Relaxed point defects in Cu2Al2TeS3 (C2)

Each is one defect in a periodic cell, named by the atoms that it adds and removes. Nearby atoms may have rearranged, and its site needn't be the most stable one. Unless it was free, the lattice is the bulk crystal's, which may come from another functional.

One interstitial Br atom (Al12BrCu12S18Te6, charge -1), relaxed in r2SCAN:
49
Lattice="3.6222 -8.2144 4.9291 3.6222 8.2144 4.9291 -4.8307 0 9.8501" pbc="T T T"
S 1.198 1.492 3.674
Cu -0.484 0.001 4.219
Te 3.481 -6.752 5.012
Te 3.592 4.195 4.956
Cu 1.68 -2.819 5.567
Cu 1.572 2.757 5.556
S 0.011 -1.317 6.053
Al 4.302 0.251 6.848
Al 4.276 -5.242 6.952
Al 4.082 5.538 7.071
S 2.466 1.475 7.278
S 2.442 -3.96 7.394
S 2.32 6.911 7.429
Al 0.629 0.212 7.638
Al 0.554 -5.189 7.713
S -1.037 1.557 7.823
Al 0.474 5.682 7.85
S -1.099 -3.833 8.489
S 4.823 -1.117 8.593
S 4.791 4.098 8.666
Cu 3.066 -2.529 9.093
Cu 3.078 2.649 9.122
Cu -3.331 -0.487 9.504
Te 1.104 -6.725 9.64
Te 1.066 -1.142 9.844
Te 1.099 4.131 9.82
Br -1.639 1.176 10.517
Cu -0.837 -2.792 10.567
Cu 5.149 -0.026 10.609
S 3.613 -3.794 10.948
S 3.518 1.525 11.058
S -2.591 -1.545 11.384
Al 1.854 -5.108 11.464
Cu -0.555 3.172 11.451
Al 1.821 5.733 11.728
Al 1.801 0.301 11.887
S 0.038 -4.006 12.318
S 0.011 6.991 12.331
Al -1.81 0.314 12.713
Al -1.801 -5.242 12.862
S 0.25 1.544 12.881
Al -1.856 5.819 12.9
S 2.405 -1.235 13.5
Cu 0.759 -2.751 14.115
Cu 1.009 3.033 14.446
Te -1.222 -1.268 14.738
Cu 2.858 -0.02 15.455
S 1.139 -3.808 16.182
S 1.275 1.521 16.158

One interstitial Br atom (Al12BrCu12S18Te6, charge +1), loosely relaxed in r2SCAN:
49
Lattice="3.6222 -8.2144 4.9291 3.6222 8.2144 4.9291 -4.8307 0 9.8501" pbc="T T T"
S 1.142 -3.901 3.628
S 1.167 1.373 3.823
Cu -0.548 -0.086 4.243
Te 3.517 4.218 4.864
Te 3.562 -6.753 4.956
Cu 1.625 -2.724 5.587
Cu 1.557 2.769 5.639
S -0.017 -1.214 6.183
Al 4.204 5.726 6.82
Al 4.256 0.222 6.901
Al 3.527 -5.706 7.281
S 2.404 7.027 7.295
S 2.414 1.497 7.359
S 2.026 -4.018 7.465
Al 0.55 5.847 7.717
Al 0.598 0.24 7.825
Al 0.235 -5.235 7.933
S 4.866 -1.21 8.55
S -1.169 1.516 8.451
Cu 3.134 -2.7 9.113
Cu 3.214 2.705 9.112
Cu -2.814 0.098 9.263
Te 1.156 -6.718 9.826
Te 1.133 -1.291 9.812
Te 1.265 4.398 9.792
Cu -0.569 2.333 10.411
Cu -0.848 -2.751 10.545
Cu 5.147 0.053 10.45
S -1.127 4.494 10.554
S 3.547 -3.903 11.085
S -2.472 -1.206 11.131
S 3.48 1.579 11.087
Al 1.769 0.252 11.741
Al 1.798 -5.177 11.786
Al 1.822 5.861 11.908
S -0.046 -3.977 12.32
S -0.043 1.446 12.364
S 0.041 7.15 12.376
Al -1.716 5.739 12.666
Al -1.904 -5.198 12.847
Al -1.887 0.187 12.833
S 2.52 -1.043 13.427
S 2.185 4.312 13.541
Cu 1.004 -2.672 13.893
Cu 0.633 2.701 14.161
Te -1.135 -1.324 14.76
Cu 2.814 0.063 15.496
S 1.157 1.561 16.091
Br 0.115 -3.906 16.578

One interstitial Br atom (Al12BrCu12S18Te6, atomic moments summing to 0.8 μB), loosely relaxed in r2SCAN:
49
Lattice="3.6222 -8.2144 4.9291 3.6222 8.2144 4.9291 -4.8307 0 9.8501" pbc="T T T"
S 1.232 1.499 3.601
Cu -0.419 0.042 4.246
Te 3.522 4.219 4.824
Te 3.572 -1.319 4.94
Cu 1.413 -2.601 5.347
Cu 1.616 2.7 5.618
S -0.092 -1.149 6.222
S 1.849 -4.556 6.337
S 0.058 4.266 6.51
Al 4.193 -5.231 6.839
Al 4.246 0.303 6.823
Al 4.215 5.731 6.751
S 2.408 1.487 7.391
S 2.427 6.969 7.444
Al 0.365 -5.345 7.774
Al 0.594 0.234 7.9
Al 0.61 5.758 8.092
S 4.794 4.234 8.326
Br 3.303 -3.682 8.4
S 5.078 -0.963 8.5
S -1.237 -3.962 8.602
S -1.172 1.502 8.566
Cu -2.803 -0.06 9.073
Cu 3.247 2.683 9.195
Te 1.229 -6.667 9.81
Te 1.187 -1.348 9.857
Te 1.282 4.147 9.95
Cu 3.708 -1.997 10.072
Cu -0.763 2.706 10.511
Cu -0.811 -2.804 10.562
Cu 5.26 -0.011 10.621
S -2.437 -1.235 11.069
S 3.419 1.315 11.128
Al 1.834 -5.217 11.865
Al 1.688 0.105 11.881
Al 1.846 5.716 11.871
S 0.001 6.951 12.237
S -0.024 -4.013 12.334
S -0.068 1.448 12.321
Al -1.855 5.714 12.67
Al -1.859 -5.285 12.756
Al -1.887 0.186 12.79
S 2.398 -1.232 13.592
Cu 0.699 2.765 14.044
Cu 0.745 -2.758 14.099
Te -1.136 -6.841 14.711
Cu 2.87 0.077 15.451
S 1.189 -4.004 15.972
S 1.169 1.559 15.956
